Relaxed point defects in LiNbO3 (R-3)

Each is one defect in a periodic cell, named by the atoms that it adds and removes. Nearby atoms may have rearranged, and its site needn't be the most stable one. Unless it was free, the lattice is the bulk crystal's, which may come from another functional.

One interstitial H atom (HLi16Nb16O48, charge +1), loosely relaxed in r2SCAN:
81
Lattice="-5.2089 -9.0221 0 -10.4179 0 0 -5.2089 -3.0074 -9.479" pbc="T T T"
Nb -7.838 -4.536 -9.152
Nb -15.652 -9.039 -9.118
Nb -10.462 -9.011 -9.139
Nb -13.039 -4.53 -9.128
O -9.754 -7.43 -8.351
O -6.805 -5.92 -8.358
O -9.555 -4.711 -8.353
O -7.133 -2.943 -8.369
O -14.616 -10.439 -8.349
O -9.491 -10.421 -8.264
O -17.375 -9.236 -8.313
O -12.181 -9.216 -8.349
O -14.954 -7.458 -8.34
O -12.006 -5.918 -8.346
O -14.763 -4.769 -8.341
O -12.378 -2.94 -8.308
Li -5.325 -3.326 -7.545
Li -13.026 -7.516 -7.418
Li -7.835 -7.514 -7.441
Li -10.404 -3.021 -7.418
Li -18.161 -10.539 -6.753
Li -13.05 -10.48 -6.832
H -10.419 -10.467 -6.802
Li -15.594 -6.06 -6.795
Li -10.393 -5.999 -6.798
O -11.006 -10.52 -5.992
O -6.052 -4.274 -5.89
O -8.839 -3.089 -5.874
O -16.316 -10.614 -5.846
O -13.888 -8.824 -5.839
O -8.681 -8.792 -5.83
O -16.624 -7.61 -5.838
O -11.416 -7.585 -5.816
O -13.708 -6.106 -5.832
O -8.462 -6.065 -5.85
O -11.266 -4.329 -5.847
O -14.01 -3.113 -5.838
Nb -15.606 -9.044 -5.057
Nb -12.979 -4.521 -5.063
Nb -7.783 -4.452 -5.094
Nb -10.336 -8.845 -4.917
Nb -13.042 -7.51 -4.371
Nb -7.707 -7.453 -4.406
Nb -10.399 -3.01 -4.386
Nb -5.143 -3.009 -4.414
O -6.903 -3.124 -3.686
O -11.992 -8.921 -3.609
O -6.771 -8.895 -3.605
O -14.75 -7.709 -3.586
O -9.486 -7.621 -3.594
O -12.332 -5.925 -3.589
O -7.054 -5.873 -3.614
O -9.342 -4.386 -3.612
O -4.175 -4.391 -3.592
O -12.12 -3.209 -3.604
O -9.713 -1.411 -3.609
O -4.512 -1.395 -3.63
Li -5.203 -6.006 -2.658
Li -7.797 -1.502 -2.684
Li -2.585 -1.498 -2.677
Li -10.398 -5.963 -2.649
Li -15.633 -9.013 -2.02
Li -13.028 -4.528 -2.023
Li -7.83 -4.517 -2.037
Li -10.45 -9.057 -1.89
O -13.757 -9.111 -1.071
O -8.537 -9.119 -1.127
O -11.347 -7.364 -1.087
O -6.119 -7.32 -1.118
O -14.08 -6.14 -1.068
O -8.879 -6.138 -1.116
O -11.13 -4.628 -1.109
O -5.931 -4.593 -1.122
O -8.708 -2.83 -1.117
O -3.509 -2.822 -1.125
O -11.457 -1.63 -1.125
O -6.262 -1.603 -1.102
Nb -13.049 -7.533 -0.276
Nb -7.842 -7.532 -0.341
Nb -10.433 -3.03 -0.343
Nb -5.23 -3.013 -0.333

One interstitial H atom (HLi16Nb16O48, atomic moments summing to 0.9 μB), loosely relaxed in r2SCAN:
81
Lattice="-5.2089 -9.0221 0 -10.4179 0 0 -5.2089 -3.0074 -9.479" pbc="T T T"
Nb -15.644 -9.042 -9.11
Nb -10.462 -9.01 -9.145
Nb -13.036 -4.523 -9.133
Nb -7.833 -4.538 -9.149
O -9.756 -7.428 -8.361
O -12.007 -5.918 -8.355
O -6.799 -5.923 -8.36
O -9.557 -4.71 -8.361
O -7.127 -2.947 -8.365
O -14.614 -10.446 -8.341
O -9.482 -10.418 -8.282
O -17.371 -9.228 -8.319
O -12.176 -9.216 -8.348
O -14.944 -7.454 -8.344
O -14.759 -4.76 -8.346
O -12.371 -2.938 -8.313
Li -5.32 -3.321 -7.515
Li -13.019 -7.515 -7.388
Li -7.832 -7.543 -7.406
Li -10.397 -3.025 -7.393
Li -13.047 -10.496 -6.776
H -10.393 -10.455 -6.775
Li -15.581 -6.062 -6.768
Li -10.403 -5.993 -6.79
Li -18.159 -10.522 -6.729
O -10.999 -10.515 -5.986
O -16.294 -10.6 -5.854
O -8.604 -8.849 -5.885
O -16.577 -7.579 -5.851
O -8.507 -6.095 -5.876
O -11.272 -4.326 -5.862
O -6.062 -4.272 -5.904
O -14.012 -3.111 -5.852
O -13.879 -8.818 -5.831
O -11.406 -7.545 -5.79
O -13.709 -6.093 -5.835
O -8.832 -3.116 -5.848
Nb -15.625 -9.003 -5.063
Nb -12.978 -4.511 -5.062
Nb -7.766 -4.526 -5.073
Nb -10.305 -8.8 -4.897
Nb -13.035 -7.521 -4.364
Nb -7.833 -7.539 -4.445
Nb -10.37 -2.997 -4.393
Nb -5.154 -2.975 -4.426
O -7.094 -5.875 -3.667
O -6.904 -3.113 -3.689
O -12.027 -8.922 -3.59
O -6.787 -8.915 -3.628
O -14.758 -7.704 -3.582
O -12.349 -5.912 -3.579
O -9.359 -4.394 -3.598
O -4.189 -4.369 -3.604
O -12.111 -3.2 -3.619
O -9.706 -1.412 -3.594
O -4.491 -1.39 -3.62
O -9.517 -7.64 -3.424
Li -5.252 -6.006 -2.722
Li -7.801 -1.506 -2.709
Li -2.582 -1.501 -2.705
Li -10.413 -5.972 -2.648
Li -15.634 -9.017 -2.056
Li -13.029 -4.534 -2.054
Li -7.838 -4.542 -2.068
Li -10.443 -9.018 -1.962
O -13.755 -9.107 -1.069
O -8.526 -9.127 -1.115
O -11.344 -7.353 -1.073
O -6.118 -7.326 -1.118
O -14.079 -6.136 -1.077
O -8.868 -6.128 -1.089
O -11.129 -4.627 -1.105
O -5.938 -4.592 -1.129
O -8.704 -2.831 -1.117
O -3.503 -2.832 -1.122
O -11.454 -1.631 -1.121
O -6.257 -1.597 -1.107
Nb -13.051 -7.524 -0.276
Nb -7.838 -7.537 -0.337
Nb -10.428 -3.032 -0.342
Nb -5.23 -3.01 -0.343

One interstitial H atom (HLi38Nb38O114, charge -1), loosely relaxed in r2SCAN:
191
Lattice="7.8134 10.5258 4.7395 13.0223 -1.5037 -4.7395 -5.2089 12.0295 -4.7395" pbc="T T T"
O 8.694 8.836 -8.356
O 5.908 10.615 -8.369
O 8.846 12.144 -8.353
Li 7.812 10.53 -7.429
Li 7.819 7.524 -6.787
Li 5.216 12.024 -6.783
Li 10.427 12.033 -6.773
O 9.541 4.702 -5.852
O 12.002 5.906 -5.863
O 4.521 7.427 -5.866
O 9.726 7.43 -5.859
O 1.716 9.221 -5.861
O 6.931 9.215 -5.865
O 12.14 9.208 -5.865
O 4.181 10.413 -5.857
O 9.397 10.42 -5.868
O 1.904 11.948 -5.864
O 7.123 11.944 -5.859
O 12.343 11.937 -5.884
O 4.319 13.722 -5.873
O 6.771 14.923 -5.886
O 6.812 5.925 -5.847
O 9.577 13.71 -5.793
O 11.99 14.974 -5.793
O 9.687 16.431 -5.794
Nb 7.812 4.518 -5.069
Nb 13.025 4.511 -5.075
Nb -0.005 9.019 -5.071
Nb 5.212 9.008 -5.075
Nb 10.416 9.025 -5.076
Nb 2.602 13.535 -5.08
Nb 12.996 13.543 -5.092
Nb 7.834 13.554 -5.093
Nb 10.426 18.018 -5.096
Nb 13.025 1.506 -4.408
Nb 5.189 5.997 -4.387
Nb 10.421 6.015 -4.401
Nb -2.606 10.528 -4.401
Nb 2.606 10.524 -4.405
Nb 7.812 10.542 -4.407
Nb 13.028 10.531 -4.411
Nb 5.21 15.031 -4.413
Nb 13.016 19.551 -4.412
Nb 10.418 15.038 -4.21
O 3.446 5.841 -3.687
O 8.847 0.109 -3.621
O 11.306 1.318 -3.621
O 8.514 3.087 -3.614
O 13.725 3.088 -3.615
O 6.252 4.627 -3.596
O 11.45 4.615 -3.621
O 8.704 5.827 -3.608
O 13.908 5.817 -3.615
O 0.681 7.612 -3.598
O 5.902 7.607 -3.621
O 11.119 7.601 -3.617
O -1.584 9.135 -3.609
O 3.627 9.129 -3.614
O 8.842 9.136 -3.625
O 14.052 9.126 -3.628
O 0.884 10.341 -3.615
O 6.093 10.335 -3.617
O 11.307 10.329 -3.621
O -1.906 12.119 -3.621
O 3.297 12.119 -3.622
O 8.507 12.122 -3.616
O 13.745 12.101 -3.633
O 11.478 13.529 -3.647
O 1.021 13.644 -3.618
O 6.211 13.624 -3.636
O 3.481 14.847 -3.628
O 13.9 14.84 -3.614
O -1.722 14.853 -3.613
O 8.581 14.873 -3.645
O 5.896 16.623 -3.622
O 16.318 16.623 -3.625
O 11.192 16.712 -3.648
O 8.85 18.151 -3.613
O 14.052 18.162 -3.621
O 11.297 19.388 -3.637
Li 5.211 3.016 -2.707
Li 10.417 3.009 -2.695
Li -2.606 7.51 -2.698
Li 2.596 7.517 -2.708
Li 7.808 7.526 -2.698
Li 13.027 7.519 -2.69
Li 0.001 12.029 -2.695
Li 5.206 12.027 -2.694
Li 10.421 12.015 -2.674
Li 15.634 12.028 -2.694
Li 2.603 16.537 -2.689
Li 7.793 16.553 -2.684
Li 13.05 16.553 -2.671
Li 10.418 21.058 -2.694
Li 15.628 3.008 -2.619
H 10.42 15.038 -2.372
Li 5.205 0 -2.052
Li 2.605 4.512 -2.123
Li 5.212 9.02 -2.052
Li 7.808 13.528 -2.062
Li 13.045 13.51 -2.067
Li 18.234 13.538 -2.053
Li 10.399 18.064 -2.075
Li 7.814 4.512 -2.047
Li 13.021 4.503 -2.036
Li 0 9.024 -2.047
Li 10.419 9.018 -2.048
Li 15.619 9.021 -2.044
Li 2.607 13.543 -2.044
Li -0.005 18.05 -2.035
Li 5.203 18.047 -2.048
O 4.325 1.703 -1.128
O 1.586 2.903 -1.129
O 6.782 2.905 -1.122
O -0.687 4.427 -1.129
O 4.508 4.432 -1.128
O 9.717 4.433 -1.127
O 1.722 6.2 -1.13
O 6.926 6.202 -1.122
O 12.141 6.201 -1.127
O 17.352 6.224 -1.147
O 4.178 7.405 -1.129
O 9.386 7.411 -1.121
O 14.594 7.409 -1.121
O 1.907 8.934 -1.122
O 7.116 8.935 -1.112
O 12.328 8.939 -1.125
O 17.538 8.949 -1.133
O 4.329 10.713 -1.125
O 9.54 10.688 -1.106
O 14.742 10.721 -1.117
O 1.585 11.918 -1.134
O 6.785 11.914 -1.12
O 11.989 11.924 -1.128
O 17.208 11.927 -1.125
O 9.643 13.365 -1.095
O 4.518 13.452 -1.117
O 14.94 13.452 -1.12
O 1.724 15.235 -1.119
O 6.938 15.234 -1.127
O 12.256 15.203 -1.094
O 4.183 16.432 -1.126
O 9.358 16.547 -1.095
O 1.905 17.964 -1.127
O 7.091 17.974 -1.108
O 4.329 19.745 -1.12
O 6.784 20.949 -1.114
Nb 10.42 15.038 -0.532
Nb 2.605 1.505 -0.334
Nb 5.207 6.014 -0.334
Nb 10.421 6.016 -0.338
Nb 2.606 10.525 -0.341
Nb 7.82 10.525 -0.328
Nb 13.009 10.531 -0.336
Nb 18.234 10.53 -0.341
Nb 5.221 15.048 -0.336
Nb 2.603 19.545 -0.337
Nb 5.207 3.008 0.332
Nb 2.605 7.517 0.331
Nb 7.812 7.516 0.338
Nb 13.037 7.513 0.333
Nb 5.211 12.034 0.335
Nb 15.624 12.029 0.336
Nb 2.594 16.531 0.334
Nb 7.841 16.533 0.35
Nb 10.412 12.057 0.351
O 5.897 4.596 1.126
O 3.625 6.121 1.126
O 8.837 6.119 1.122
O 6.085 7.326 1.12
O 11.304 7.324 1.114
O 3.302 9.1 1.119
O 8.508 9.097 1.132
O 13.718 9.105 1.122
O 6.23 10.633 1.125
O 11.451 10.636 1.117
O 3.484 11.834 1.117
O 8.696 11.822 1.144
O 13.905 11.843 1.126
O 5.909 13.615 1.125
O 11.149 13.645 1.05
O 3.632 15.146 1.123
O 8.847 15.102 1.052
O 6.09 16.345 1.116
Li 5.21 9.024 2.044
Li 10.427 9.025 2.041
Li 7.82 13.528 2.032
Li 7.813 10.525 2.693
O 6.793 8.917 3.612
O 9.721 10.449 3.618
O 6.938 12.223 3.617

N in place of one O atom (Li16NNb16O47, charge +3, atomic moments summing to 1.5 μB), loosely relaxed in r2SCAN:
80
Lattice="-5.2089 -9.0221 0 -10.4179 0 0 -5.2089 -3.0074 -9.479" pbc="T T T"
Nb -10.659 -8.841 -9.272
Nb -7.85 -4.56 -9.199
Nb -15.624 -9.011 -9.138
Nb -13.148 -4.525 -9.127
O -14.669 -10.49 -8.41
O -17.378 -9.284 -8.39
O -12.297 -9.198 -8.393
O -6.837 -5.936 -8.39
O -9.591 -4.706 -8.369
O -7.202 -2.961 -8.401
O -14.963 -7.457 -8.335
O -9.807 -7.44 -8.342
O -12.054 -5.864 -8.345
O -14.838 -4.784 -8.327
O -12.522 -2.869 -8.311
O -10.003 -10.456 -7.667
Li -7.87 -7.566 -7.498
Li -5.494 -3.429 -7.549
Li -13.021 -7.501 -7.405
Li -10.405 -3.043 -7.402
Li -13.281 -10.449 -6.945
Li -15.517 -6.101 -6.785
Li -10.334 -6.023 -6.766
Li -18.09 -10.573 -6.656
N -10.6 -10.342 -6.569
O -13.853 -8.858 -5.851
O -8.563 -8.741 -5.874
O -11.371 -7.637 -5.851
O -8.398 -6.005 -5.871
O -11.214 -4.337 -5.87
O -6.008 -4.181 -5.866
O -8.824 -3.043 -5.891
O -16.29 -10.614 -5.831
O -16.535 -7.581 -5.846
O -13.659 -6.149 -5.848
O -13.967 -3.185 -5.761
Nb -12.89 -4.597 -5.063
Nb -7.782 -4.386 -5.086
Nb -15.567 -9.04 -5.042
Nb -10.202 -8.81 -4.924
Nb -7.613 -7.394 -4.46
Nb -12.971 -7.574 -4.407
Nb -10.389 -2.985 -4.38
Nb -5.059 -3.164 -4.346
O -4.483 -1.426 -3.786
O -11.904 -8.971 -3.652
O -9.424 -7.577 -3.654
O -6.856 -3.104 -3.676
O -6.73 -8.853 -3.617
O -14.673 -7.744 -3.586
O -12.286 -5.974 -3.606
O -6.978 -5.837 -3.63
O -9.292 -4.361 -3.625
O -12.09 -3.245 -3.591
O -9.701 -1.409 -3.588
O -4.132 -4.504 -3.484
Li -5.148 -6.125 -2.768
Li -10.384 -5.981 -2.681
Li -7.758 -1.5 -2.717
Li -2.545 -1.426 -2.749
Li -7.886 -4.5 -2.062
Li -12.98 -4.424 -2.061
Li -10.462 -9.1 -1.994
Li -15.609 -9.02 -2.018
O -8.565 -9.161 -1.198
O -11.296 -7.381 -1.23
O -11.497 -1.645 -1.151
O -13.788 -9.132 -1.077
O -6.141 -7.363 -1.091
O -8.903 -6.141 -1.138
O -11.146 -4.642 -1.121
O -6.046 -4.542 -1.087
O -8.734 -2.821 -1.094
O -3.576 -2.83 -1.141
O -6.294 -1.543 -1.104
O -14.174 -6.272 -0.839
Nb -12.904 -7.59 -0.358
Nb -7.9 -7.584 -0.392
Nb -10.477 -3.039 -0.358
Nb -5.267 -2.884 -0.288

N in place of one O atom (Li16NNb16O47, charge +2, atomic moments summing to 0.8 μB), loosely relaxed in r2SCAN:
80
Lattice="-5.2089 -9.0221 0 -10.4179 0 0 -5.2089 -3.0074 -9.479" pbc="T T T"
Nb -10.613 -8.877 -9.184
Nb -7.847 -4.557 -9.185
Nb -15.61 -9.012 -9.149
Nb -13.129 -4.524 -9.132
O -14.666 -10.489 -8.403
O -17.357 -9.281 -8.388
O -12.304 -9.192 -8.386
O -6.82 -5.93 -8.379
O -9.587 -4.712 -8.369
O -7.206 -2.958 -8.384
O -14.951 -7.459 -8.338
O -9.79 -7.438 -8.305
O -12.044 -5.869 -8.348
O -14.818 -4.774 -8.326
O -12.488 -2.876 -8.314
O -9.977 -10.552 -7.775
Li -5.437 -3.365 -7.529
Li -7.82 -7.552 -7.419
Li -13.031 -7.487 -7.366
Li -10.418 -3.05 -7.391
Li -13.329 -10.458 -6.922
Li -15.549 -6.074 -6.75
Li -10.345 -6.019 -6.741
Li -18.089 -10.55 -6.639
N -10.504 -10.191 -6.642
O -8.52 -8.768 -5.866
O -8.42 -6.023 -5.883
O -11.229 -4.334 -5.866
O -6.025 -4.186 -5.882
O -8.829 -3.062 -5.875
O -16.283 -10.598 -5.821
O -13.87 -8.843 -5.849
O -16.561 -7.572 -5.839
O -11.423 -7.573 -5.828
O -13.69 -6.127 -5.826
O -13.964 -3.169 -5.778
Nb -10.287 -8.943 -5.1
Nb -12.904 -4.581 -5.053
Nb -7.777 -4.428 -5.083
Nb -15.588 -8.995 -5.038
Nb -12.956 -7.567 -4.39
Nb -7.727 -7.447 -4.421
Nb -5.074 -3.111 -4.372
Nb -10.378 -2.972 -4.378
O -11.936 -9.014 -3.697
O -9.49 -7.618 -3.704
O -6.858 -3.114 -3.676
O -4.479 -1.411 -3.739
O -6.743 -8.855 -3.595
O -14.683 -7.731 -3.582
O -12.307 -5.957 -3.574
O -7.031 -5.854 -3.635
O -9.308 -4.364 -3.618
O -12.092 -3.229 -3.592
O -9.7 -1.405 -3.574
O -4.149 -4.465 -3.507
Li -5.204 -6.105 -2.769
Li -10.379 -6.016 -2.729
Li -7.764 -1.513 -2.74
Li -2.55 -1.437 -2.746
Li -10.423 -9.088 -2.123
Li -7.864 -4.525 -2.077
Li -12.981 -4.437 -2.072
Li -15.596 -9.014 -2.04
O -8.545 -9.163 -1.186
O -11.295 -7.381 -1.235
O -13.773 -9.128 -1.074
O -6.125 -7.361 -1.072
O -8.895 -6.156 -1.143
O -11.138 -4.632 -1.116
O -6.004 -4.579 -1.055
O -8.724 -2.823 -1.093
O -3.555 -2.846 -1.125
O -11.488 -1.64 -1.14
O -6.276 -1.562 -1.114
O -14.154 -6.259 -0.837
Nb -7.876 -7.586 -0.38
Nb -12.897 -7.583 -0.349
Nb -10.467 -3.033 -0.349
Nb -5.261 -2.911 -0.298

N in place of one O atom (Li38NNb38O113, charge -1), loosely relaxed in r2SCAN:
190
Lattice="7.8134 10.5258 4.7395 13.0223 -1.5037 -4.7395 -5.2089 12.0295 -4.7395" pbc="T T T"
O 8.7 8.83 -8.368
O 5.914 10.611 -8.377
O 8.853 12.134 -8.381
Li 7.829 10.537 -7.421
Li 7.825 7.502 -6.791
Li 5.221 12.042 -6.775
Li 10.4 12.052 -6.768
O 9.541 4.694 -5.866
O 6.786 5.901 -5.864
O 12.005 5.906 -5.867
O 9.737 7.423 -5.868
O 6.934 9.136 -5.864
O 1.73 9.211 -5.865
O 4.187 10.404 -5.861
O 9.422 10.425 -5.916
O 1.919 11.949 -5.858
N 7.161 11.931 -5.872
O 12.328 11.948 -5.865
O 4.333 13.726 -5.873
O 12.024 14.937 -5.866
O 6.749 14.953 -5.853
O 9.715 16.457 -5.864
O 4.51 7.418 -5.847
O 12.143 9.219 -5.836
O 9.57 13.744 -5.844
Nb 7.822 4.512 -5.078
Nb 13.025 4.511 -5.076
Nb 0.011 9.03 -5.077
Nb 5.232 9.013 -5.076
Nb 10.374 9.038 -5.071
Nb 2.623 13.542 -5.076
Nb 7.797 13.496 -5.089
Nb 13.02 13.536 -5.077
Nb 10.429 18.028 -5.076
Nb 7.786 10.62 -4.457
Nb 13.027 1.503 -4.407
Nb 5.211 6.011 -4.4
Nb 10.427 6.026 -4.403
Nb -2.598 10.53 -4.407
Nb 2.623 10.525 -4.403
Nb 13.01 10.517 -4.406
Nb 5.24 15.046 -4.409
Nb 10.393 15.019 -4.394
Nb 13.027 19.547 -4.41
O 8.872 9.148 -3.666
O 8.846 0.103 -3.628
O 11.296 1.324 -3.643
O 8.518 3.091 -3.618
O 13.725 3.086 -3.62
O 6.242 4.613 -3.618
O 11.455 4.616 -3.627
O 3.489 5.817 -3.61
O 8.698 5.828 -3.625
O 13.91 5.821 -3.616
O 0.699 7.609 -3.611
O 5.905 7.592 -3.606
O 11.131 7.588 -3.608
O -1.574 9.133 -3.621
O 3.624 9.124 -3.609
O 14.059 9.13 -3.618
O 0.888 10.337 -3.625
O 6.088 10.32 -3.621
O 11.299 10.349 -3.607
O -1.895 12.117 -3.633
O 3.314 12.115 -3.619
O 8.519 12.143 -3.577
O 13.725 12.107 -3.625
O 1.029 13.642 -3.613
O 11.461 13.642 -3.612
O 6.235 13.659 -3.591
O 3.491 14.848 -3.635
O 13.914 14.849 -3.611
O -1.72 14.851 -3.63
O 8.726 14.886 -3.553
O 5.902 16.645 -3.613
O 11.124 16.636 -3.639
O 16.33 16.627 -3.625
O 14.053 18.147 -3.631
O 8.847 18.153 -3.612
O 11.31 19.363 -3.62
Li 5.218 3.008 -2.691
Li 10.437 3.006 -2.661
Li 15.633 3.002 -2.675
Li -2.601 7.523 -2.691
Li 2.608 7.52 -2.689
Li 13.031 7.518 -2.691
Li 7.834 7.555 -2.72
Li 0 12.026 -2.684
Li 5.219 12.025 -2.711
Li 10.422 12.038 -2.69
Li 15.625 12.03 -2.697
Li 2.616 16.536 -2.698
Li 13.017 16.542 -2.695
Li 7.817 16.552 -2.685
Li 10.43 21.054 -2.689
Li 7.815 4.518 -2.052
Li 5.213 9.027 -2.056
Li 10.414 9.031 -2.07
Li 2.611 13.54 -2.053
Li 7.832 13.55 -2.085
Li 13.028 13.53 -2.054
Li 5.218 18.049 -2.051
Li 10.432 18.041 -2.052
Li 5.224 0.002 -2.047
Li 2.609 4.514 -2.047
Li 13.015 4.499 -2.039
Li -0.004 9.039 -2.039
Li 15.628 9.017 -2.048
Li 18.237 13.533 -2.05
Li 0.008 18.044 -2.049
O 4.34 1.698 -1.127
O 1.585 2.905 -1.132
O 6.79 2.903 -1.122
O -0.686 4.426 -1.129
O 4.517 4.431 -1.125
O 9.709 4.452 -1.124
O 1.73 6.207 -1.12
O 6.936 6.213 -1.126
O 12.147 6.208 -1.12
O 17.356 6.209 -1.131
O 4.186 7.415 -1.121
O 9.393 7.426 -1.123
O 14.605 7.407 -1.116
O 1.908 8.939 -1.117
O 7.122 8.947 -1.128
O 12.331 8.942 -1.124
O 17.538 8.937 -1.133
O 4.334 10.718 -1.118
O 9.547 10.719 -1.118
O 14.751 10.715 -1.124
O 1.589 11.923 -1.128
O 6.792 11.929 -1.123
O 12.002 11.927 -1.116
O 17.206 11.92 -1.131
O 9.726 13.45 -1.109
O 14.936 13.446 -1.121
O 4.515 13.452 -1.12
O 1.734 15.232 -1.115
O 6.941 15.236 -1.116
O 12.141 15.219 -1.12
O 4.193 16.436 -1.125
O 9.4 16.446 -1.108
O 1.917 17.96 -1.129
O 7.123 17.964 -1.116
O 4.337 19.741 -1.129
O 6.795 20.947 -1.127
Nb 2.612 1.507 -0.346
Nb 5.214 6.016 -0.34
Nb 10.42 6.024 -0.34
Nb 2.604 10.53 -0.338
Nb 7.82 10.533 -0.347
Nb 13.029 10.525 -0.339
Nb 18.237 10.525 -0.346
Nb 5.216 15.04 -0.339
Nb 10.421 15.04 -0.333
Nb 2.611 19.547 -0.344
Nb 5.218 3.006 0.338
Nb 2.609 7.519 0.339
Nb 7.817 7.526 0.329
Nb 13.035 7.517 0.335
Nb 5.212 12.031 0.332
Nb 10.426 12.031 0.34
Nb 15.635 12.032 0.335
Nb 2.606 16.538 0.335
Nb 7.818 16.547 0.342
O 5.916 4.599 1.115
O 3.637 6.12 1.121
O 8.842 6.133 1.121
O 6.094 7.332 1.118
O 11.308 7.339 1.119
O 3.308 9.105 1.122
O 8.514 9.112 1.116
O 13.728 9.109 1.118
O 6.242 10.635 1.116
O 11.454 10.635 1.126
O 3.492 11.84 1.123
O 8.7 11.841 1.121
O 13.911 11.841 1.12
O 5.912 13.618 1.12
O 11.121 13.618 1.128
O 3.639 15.145 1.12
O 8.842 15.147 1.127
O 6.092 16.354 1.124
Li 5.214 9.024 2.044
Li 10.424 9.025 2.044
Li 7.819 13.534 2.044
Li 7.82 10.526 2.685
O 6.796 8.915 3.607
O 9.73 10.444 3.607
O 6.939 12.219 3.606
